Relaxed surfaces of BaSiO3 (C2/c)

Miller indices refer to the conventional cell with roughly a = 13.0 Å, b = 7.5 Å, c = 11.3 Å, beta = 112.0°. A slab's termination, or an adsorbate's site, needn't be the most stable one. Unless it was free, the lattice is the bulk crystal's, which may come from another functional.

A (10-1) slab (18 Ba, 54 O and 18 Si atoms), relaxed in r2SCAN:
90
Lattice="7.5128 0 0 0 13.6991 0 0 0 31.0066" pbc="T T F"
O 0.897 2.522 8.017
O 2.86 9.371 8.017
Ba 2.106 4.591 8.871
Ba 1.651 11.44 8.871
Si 0.324 1.762 9.268
Si 3.432 8.611 9.268
O 6.177 1.884 9.471
O 5.093 8.733 9.471
O 0.667 0.217 9.609
O 3.089 7.066 9.609
O 4.317 3.862 9.732
O 6.952 10.712 9.732
Si 5.151 2.717 10.465
Si 6.118 9.567 10.465
O 0.933 2.643 10.6
Ba 5.49 6.167 10.642
O 2.823 9.493 10.6
Ba 5.779 13.016 10.642
O 0.657 5.195 11.185
O 3.099 12.045 11.185
O 4.389 1.615 11.356
O 6.88 8.465 11.356
O 6.152 3.558 11.529
O 5.118 10.407 11.529
Si 0.295 3.712 11.701
Si 3.461 10.561 11.701
Ba 2.04 0.651 12.073
Ba 1.716 7.5 12.073
O 4.383 6.645 12.895
O 6.887 13.495 12.895
O 0.671 3.182 13.157
O 3.086 10.032 13.157
Ba 5.555 2.195 13.88
Ba 5.714 9.044 13.88
Si 4.008 5.979 14.298
Si 7.261 12.828 14.298
O 2.352 6.115 14.483
O 1.404 12.964 14.483
O 3.208 1.175 14.609
O 4.41 4.474 14.649
O 0.548 8.025 14.609
O 6.859 11.324 14.649
Si 2.438 0.101 15.503
O 6.628 0.101 15.503
Ba 1.878 3.526 15.503
Si 1.319 6.951 15.503
O 4.642 6.951 15.503
Ba 1.878 10.375 15.503
O 6.859 2.578 16.357
O 0.548 5.877 16.397
O 4.41 9.427 16.357
O 3.208 12.726 16.397
O 1.404 0.937 16.523
O 2.352 7.787 16.523
Si 7.261 1.073 16.708
Si 4.008 7.923 16.708
Ba 5.714 4.857 17.127
Ba 5.555 11.707 17.127
O 3.086 3.87 17.849
O 0.671 10.719 17.849
O 6.887 0.406 18.111
O 4.383 7.256 18.111
Ba 1.716 6.401 18.934
Ba 2.04 13.251 18.934
Si 3.461 3.34 19.306
Si 0.295 10.19 19.306
O 5.118 3.494 19.478
O 6.152 10.344 19.478
O 6.88 5.437 19.65
O 4.389 12.286 19.65
O 3.099 1.857 19.821
O 0.657 8.706 19.821
Ba 5.779 0.885 20.365
O 2.823 4.409 20.406
Ba 5.49 7.735 20.365
O 0.933 11.258 20.406
Si 6.118 4.335 20.542
Si 5.151 11.184 20.542
O 6.952 3.19 21.275
O 4.317 10.039 21.275
O 3.089 6.835 21.397
O 0.667 13.685 21.397
O 5.093 5.168 21.535
O 6.177 12.018 21.535
Si 3.432 5.29 21.738
Si 0.324 12.14 21.738
Ba 1.651 2.461 22.135
Ba 2.106 9.31 22.135
O 2.86 4.53 22.99
O 0.897 11.38 22.99

A (11-1) slab (12 Ba, 36 O and 12 Si atoms), relaxed in r2SCAN:
60
Lattice="7.4977 0 0 0.0851 11.409 0 0 0 29.0029" pbc="T T F"
O 1.143 8.738 8.045
O 1.47 6.078 8.992
Si 1.724 7.657 9.031
O 3.385 7.795 9.263
Ba 3.779 5.014 9.503
Ba 7.389 10.394 9.458
O 6.136 3.747 9.894
O 5.252 9.462 10.263
O 1.061 8.122 10.543
Si 4.372 8.159 10.528
O 6.268 1.105 10.871
Si 5.846 2.646 10.993
O 5.069 6.786 10.992
O 4.178 2.653 11.251
Ba 7.535 5.648 11.255
Ba 3.958 11.316 11.716
O 3.337 8.618 11.777
O 2.472 4.56 11.861
Si 1.676 8.753 11.935
O 1.353 10.332 11.907
O 6.497 3.191 12.444
Si 3.189 3.264 12.46
O 2.396 2.005 13.051
O 1.261 7.805 13.145
Ba 0.101 0.775 13.403
Ba 3.798 6.602 13.642
O 4.233 3.77 13.665
Si 5.895 3.83 13.862
O 6.311 5.366 13.963
O 5.06 11.126 13.98
O 6.257 2.784 15.023
O 5.006 8.545 15.04
Si 5.421 10.08 15.141
O 7.084 10.141 15.338
Ba 7.518 7.309 15.361
Ba 3.632 1.726 15.6
O 2.557 6.106 15.858
O 1.338 0.496 15.952
Si 0.63 10.647 16.543
O 4.82 10.72 16.559
O 2.466 3.578 17.096
Si 2.143 5.158 17.068
O 1.347 9.351 17.142
O 0.482 5.292 17.226
Ba 7.359 2.594 17.287
Ba 3.781 8.263 17.748
O 7.138 11.258 17.752
O 6.247 7.125 18.011
Si 5.47 11.264 18.01
O 4.964 1.397 18.132
O 2.758 5.788 18.46
Si 6.945 5.752 18.475
O 6.065 4.449 18.74
O 5.18 10.163 19.109
Ba 3.928 3.516 19.545
Ba 7.538 8.897 19.5
O 0.434 6.116 19.74
Si 2.095 6.253 19.972
O 2.349 7.833 20.01
O 2.676 5.173 20.958

A (110) slab (24 Ba, 72 O and 24 Si atoms), relaxed in r2SCAN:
120
Lattice="11.3433 0 0 4.8233 14.1985 0 0 0 28.5499" pbc="T T F"
O 3.888 8.012 8.135
Ba 14.839 10.494 8.071
O 1.552 0.492 8.203
O 6.563 7.104 8.627
O 4.261 0.04 8.774
Si 2.853 0.754 9.048
Si 5.236 7.878 8.989
Ba 8.451 8.954 9.048
Ba 6.03 1.901 9.056
O 7.999 3.735 9.217
O 5.712 9.497 9.182
O 10.379 10.772 9.162
O 3.245 2.372 9.298
O 13.033 10.04 9.615
O 10.643 2.87 9.858
Ba 11.109 0.273 9.979
Si 9.092 3.022 10.125
Ba 13.403 7.027 10.056
Si 11.491 10.094 10.06
O 4.707 11.658 10.159
O 8.506 1.437 10.326
O 11.002 8.504 10.288
O 4.761 7.379 10.514
Si 5.796 10.528 10.506
O 2.414 0.234 10.626
Si 3.433 3.356 10.615
O 2.53 4.663 10.564
O 5.025 3.531 10.833
O 7.35 10.77 10.758
Ba 6.885 5.492 10.912
Ba 9.33 12.67 10.907
O 8.772 7.501 11.233
O 6.358 0.345 11.323
Si 7.905 0.601 11.637
O 8.96 3.75 11.64
Si 10.321 7.69 11.596
O 11.461 10.79 11.577
O 5.202 9.641 11.79
O 2.866 2.461 11.925
O 11.323 6.495 11.91
Si 4.632 8.071 12.032
O 13.75 13.613 11.958
Si 2.281 0.91 12.134
Ba 11.77 3.88 12.165
Ba 14.169 11.077 12.244
O 3.068 8.177 12.352
O 0.716 1.019 12.47
O 7.99 1.67 12.923
O 10.404 8.766 12.87
O 5.671 7.334 12.985
O 3.295 0.139 13.101
Si 10.912 10.344 13.096
Si 8.483 3.263 13.153
Ba 5.243 2.123 13.381
Ba 7.615 9.263 13.351
O 9.626 11.213 13.45
O 7.185 4.113 13.521
O 9.777 3.201 14.087
O 12.193 10.314 14.051
Ba 10.148 0.471 14.277
Ba 12.538 7.48 14.273
O 12.91 4.75 14.462
O 15.316 11.835 14.499
O 4.158 3.837 15.028
O 6.541 10.936 15.1
Ba 6.1 5.827 15.169
Ba 8.552 12.886 15.198
Si 2.86 4.688 15.397
O 8.048 7.811 15.449
Si 5.254 11.805 15.454
O 5.672 0.617 15.565
O 3.353 6.281 15.627
O 5.762 13.383 15.68
O 10.627 6.931 16.08
O 13.099 13.972 16.197
Ba 13.341 11.072 16.306
Ba 10.916 4.07 16.385
Si 9.062 7.041 16.416
Si 11.535 14.078 16.518
O 11.363 1.455 16.64
O 8.477 5.489 16.625
O 13.76 8.536 16.592
O 10.965 12.508 16.76
O 2.383 4.201 16.91
Si 3.439 7.35 16.913
Si 1.022 0.26 16.953
O 4.706 11.359 16.973
O 4.985 7.606 17.227
O 2.571 0.45 17.316
Ba 4.458 2.458 17.637
Ba 6.837 9.479 17.643
O 6.319 4.419 17.717
O 8.817 11.379 17.791
Si 7.91 4.595 17.935
O 8.929 7.716 17.924
O 6.582 0.571 18.036
O 8.813 3.288 17.986
Si 10.371 11.621 18.044
O 2.837 6.513 18.224
O 5.165 13.645 18.262
Si 2.251 4.928 18.425
O 11.459 10.491 18.391
Ba 9.283 0.924 18.494
Si 4.676 12.055 18.49
Ba 11.578 7.677 18.571
O 12.044 5.08 18.692
O 14.476 12.109 18.935
O 3.344 4.215 19.333
O 8.098 5.578 19.252
O 5.788 11.377 19.388
O 10.454 12.652 19.368
Ba 5.314 6.049 19.494
Si 8.49 7.197 19.502
Ba 7.716 13.195 19.502
Si 6.107 0.072 19.561
O 7.082 7.91 19.776
O 4.78 0.846 19.923
O 9.791 7.459 20.347
O 12.279 14.137 20.415
Ba 12.671 11.655 20.479

A (100) slab (12 Ba, 36 O and 12 Si atoms), relaxed in r2SCAN:
60
Lattice="7.5128 0 0 0 11.3433 0 0 0 27.8481" pbc="T T F"
Ba 2.2 1.884 8.089
O 4.367 3.114 8.392
O 2.877 9.122 8.394
O 4.355 5.784 9.431
O 3.24 0.257 9.519
Si 4.011 4.252 9.473
Si 3.535 9.997 9.516
O 2.326 4.127 9.597
O 5.187 9.885 9.723
Ba 1.904 7.134 9.768
Ba 5.69 1.293 10.12
O 0.621 2.3 10.211
O 7.114 8.128 10.563
Si 1.309 3.627 10.822
O 4.604 3.643 10.93
Si 6.207 9.37 10.943
O 2.899 9.45 10.978
O 0.489 4.878 11.348
O 6.899 10.711 11.515
Ba 5.727 6.143 11.789
Ba 1.763 0.346 12.099
O 2.305 3.123 12.069
O 5.154 8.857 12.16
O 3.085 7.215 12.341
Si 3.956 3.076 12.359
Si 3.499 8.759 12.373
O 4.388 1.541 12.489
O 4.292 4.144 13.492
O 3.101 9.744 13.571
Ba 1.827 5.381 13.817
Ba 5.584 10.919 14.031
O 6.857 6.556 14.277
O 0.536 0.813 14.356
O 0.632 3.415 15.359
Si 0.2 1.881 15.489
Si 7.256 7.541 15.476
O 6.842 9.084 15.507
Ba 5.519 4.61 15.749
O 1.398 7.443 15.688
O 6.061 1.834 15.779
Ba 1.971 10.157 16.059
O 3.143 5.589 16.333
O 4.245 0.079 16.5
O 0.848 1.314 16.918
Si 2.451 6.93 16.905
O 6.656 6.85 16.87
Si 5.065 1.33 17.026
O 3.358 8.172 17.285
O 4.377 2.656 17.637
Ba 1.933 3.664 17.728
O 1.431 6.415 18.125
Ba 5.66 9.166 18.08
O 6.082 0.83 18.251
O 6.996 4.699 18.329
Si 7.291 6.303 18.332
Si 0.254 0.705 18.375
O 0.599 10.516 18.417
O 0.61 1.843 19.456
O 6.633 7.178 19.454
Ba 5.956 3.073 19.759

A (001) slab (12 Ba, 36 O and 12 Si atoms), relaxed in r2SCAN:
60
Lattice="7.4977 0 0 0.0302 13.0038 0 0 0 26.3503" pbc="T T F"
Ba 3.596 4.304 8.208
Ba 6.325 0.163 8.664
O 5.035 6.266 9.001
O 4.942 2.262 9.107
O 1.467 4.204 9.127
O 1.151 8.609 9.209
Ba 6.238 8.559 9.24
O 5.304 10.956 9.239
O 1.045 0.195 9.455
O 3.399 9.535 10.431
Si 5.431 2.786 10.544
O 7.064 2.953 10.531
Si 0.637 4.236 10.473
O 7.122 5.564 10.502
Si 5.493 5.805 10.471
Si 1.745 9.296 10.504
Si 4.333 10.901 10.519
O 3.348 12.216 10.531
O 4.781 4.32 10.704
O 1.104 10.834 10.652
Si 1.689 12.396 10.674
O 5.193 6.811 11.673
O 5.058 1.982 11.869
O 1.407 4.245 11.887
O 1.401 8.6 11.927
O 5.119 10.821 11.928
O 1.416 12.948 12.167
Ba 0.207 6.501 13.097
Ba 3.983 0.024 13.15
Ba 0.1 2.112 13.175
Ba 3.715 4.2 13.2
Ba 3.864 8.614 13.175
Ba 7.521 10.727 13.253
O 6.312 4.28 14.183
O 2.61 6.408 14.423
O 6.327 8.628 14.424
O 2.64 2.242 14.481
O 6.322 12.983 14.463
O 2.535 10.417 14.677
O 2.948 12.908 15.646
Si 6.039 4.832 15.676
O 6.624 6.394 15.699
O 0.634 1.271 15.82
Si 2.268 1.439 15.806
O 4.38 5.012 15.819
Si 3.396 6.327 15.831
Si 5.983 7.932 15.847
O 0.607 11.664 15.848
O 4.329 7.693 15.919
Si 2.235 11.423 15.88
Si 7.092 12.992 15.878
O 6.653 4.029 16.895
O 2.424 6.272 17.112
O 6.577 8.619 17.142
Ba 1.491 8.669 17.11
O 6.231 0.02 17.223
O 2.756 1.962 17.243
O 2.693 10.962 17.35
Ba 1.373 4.061 17.686
Ba 4.132 12.924 18.142

A (10-1) slab (30 Ba, 90 O and 30 Si atoms), relaxed in r2SCAN with the first 54 atoms held:
150
Lattice="7.5128 0 0 0 13.6991 0 0 0 40.9827" pbc="T T F"
O 6.853 2.578 16.356
O 0.573 5.863 16.38
O 4.416 9.427 16.356
O 3.184 12.713 16.38
O 1.383 0.929 16.531
O 2.374 7.778 16.531
Si 7.235 1.068 16.723
Si 4.034 7.918 16.723
Ba 5.728 4.876 17.111
Ba 5.541 11.726 17.111
O 3.096 3.954 17.876
O 0.66 10.804 17.876
O 6.853 0.398 18.118
O 4.416 7.248 18.118
Ba 1.785 6.326 18.884
Ba 1.972 13.175 18.884
Si 3.478 3.284 19.272
Si 0.278 10.134 19.272
O 5.139 3.424 19.463
O 6.13 10.273 19.463
O 3.097 1.775 19.638
O 6.94 5.339 19.615
O 0.66 8.624 19.638
O 4.329 12.189 19.615
Ba 5.635 0.827 20.491
O 2.852 4.251 20.491
Si 6.167 4.251 20.491
Ba 5.635 7.676 20.491
O 0.904 11.101 20.491
Si 5.102 11.101 20.491
O 3.097 6.728 21.345
O 0.66 13.577 21.345
O 6.94 3.164 21.368
O 4.329 10.013 21.368
O 5.139 5.079 21.519
O 6.13 11.929 21.519
Si 3.478 5.219 21.711
Si 0.278 12.068 21.711
Ba 1.785 2.177 22.099
Ba 1.972 9.026 22.099
O 4.416 1.255 22.864
O 6.853 8.105 22.864
O 3.096 4.548 23.107
O 0.66 11.398 23.107
Ba 5.728 3.627 23.872
Ba 5.541 10.476 23.872
Si 4.034 0.585 24.26
Si 7.235 7.434 24.26
O 2.374 0.724 24.451
O 1.383 7.574 24.451
O 0.573 2.64 24.603
O 6.853 5.925 24.626
O 3.184 9.489 24.603
O 4.416 12.775 24.626
O 0.889 2.526 8.018
O 2.867 9.376 8.018
Ba 2.106 4.59 8.87
Ba 1.65 11.44 8.87
Si 0.322 1.761 9.269
Si 3.435 8.611 9.269
O 6.174 1.879 9.475
O 5.095 8.728 9.475
O 0.667 0.216 9.606
O 3.089 7.065 9.606
O 4.319 3.862 9.731
O 6.95 10.711 9.731
Si 5.149 2.716 10.466
Si 6.12 9.566 10.466
O 0.931 2.638 10.603
Ba 5.496 6.167 10.635
O 2.826 9.488 10.603
Ba 5.774 13.016 10.635
O 0.655 5.193 11.181
O 3.101 12.043 11.181
O 4.383 1.616 11.357
O 6.886 8.466 11.357
O 6.15 3.555 11.531
O 5.119 10.404 11.531
Si 0.294 3.711 11.701
Si 3.463 10.561 11.701
Ba 2.038 0.647 12.071
Ba 1.719 7.497 12.071
O 4.399 6.643 12.892
O 6.87 13.493 12.892
O 0.672 3.187 13.159
O 3.084 10.037 13.159
Ba 5.55 2.193 13.882
Ba 5.719 9.042 13.882
Si 4.022 5.98 14.296
Si 7.247 12.83 14.296
O 2.367 6.122 14.475
O 1.39 12.971 14.475
O 3.193 1.182 14.619
O 0.564 8.031 14.619
O 4.415 4.474 14.651
O 6.854 11.323 14.651
Si 2.416 0.104 15.503
O 6.611 0.103 15.5
Ba 1.875 3.521 15.5
Si 1.341 6.954 15.503
O 4.658 6.952 15.5
Ba 1.882 10.371 15.5
Si 1.341 1.549 25.48
O 4.658 1.551 25.483
Ba 1.875 4.981 25.483
Si 2.416 8.399 25.48
O 6.611 8.4 25.483
Ba 1.882 11.831 25.483
O 4.415 4.029 26.332
O 6.854 10.878 26.332
O 0.564 0.471 26.364
O 3.193 7.321 26.364
O 2.367 2.381 26.508
O 1.39 9.231 26.508
Si 4.022 2.522 26.687
Si 7.247 9.372 26.687
Ba 5.55 6.31 27.101
Ba 5.719 13.16 27.101
O 0.672 5.315 27.823
O 3.084 12.165 27.823
O 4.399 1.859 28.091
O 6.87 8.709 28.091
Ba 1.719 1.006 28.911
Ba 2.038 7.856 28.911
Si 0.294 4.792 29.282
Si 3.463 11.641 29.282
O 6.15 4.948 29.451
O 5.119 11.797 29.451
O 6.886 0.037 29.625
O 4.383 6.887 29.625
O 0.655 3.31 29.801
O 3.101 10.159 29.801
Ba 5.496 2.336 30.348
Ba 5.774 9.186 30.348
O 0.931 5.864 30.379
O 2.826 12.714 30.379
Si 5.149 5.786 30.517
Si 6.12 12.636 30.517
O 4.319 4.641 31.252
O 6.95 11.49 31.252
O 3.089 1.438 31.377
O 0.667 8.287 31.377
O 6.174 6.624 31.507
O 5.095 13.474 31.507
Si 0.322 6.742 31.714
Si 3.435 13.591 31.714
Ba 2.106 3.913 32.112
Ba 1.65 10.762 32.112
O 0.889 5.977 32.964
O 2.867 12.826 32.964
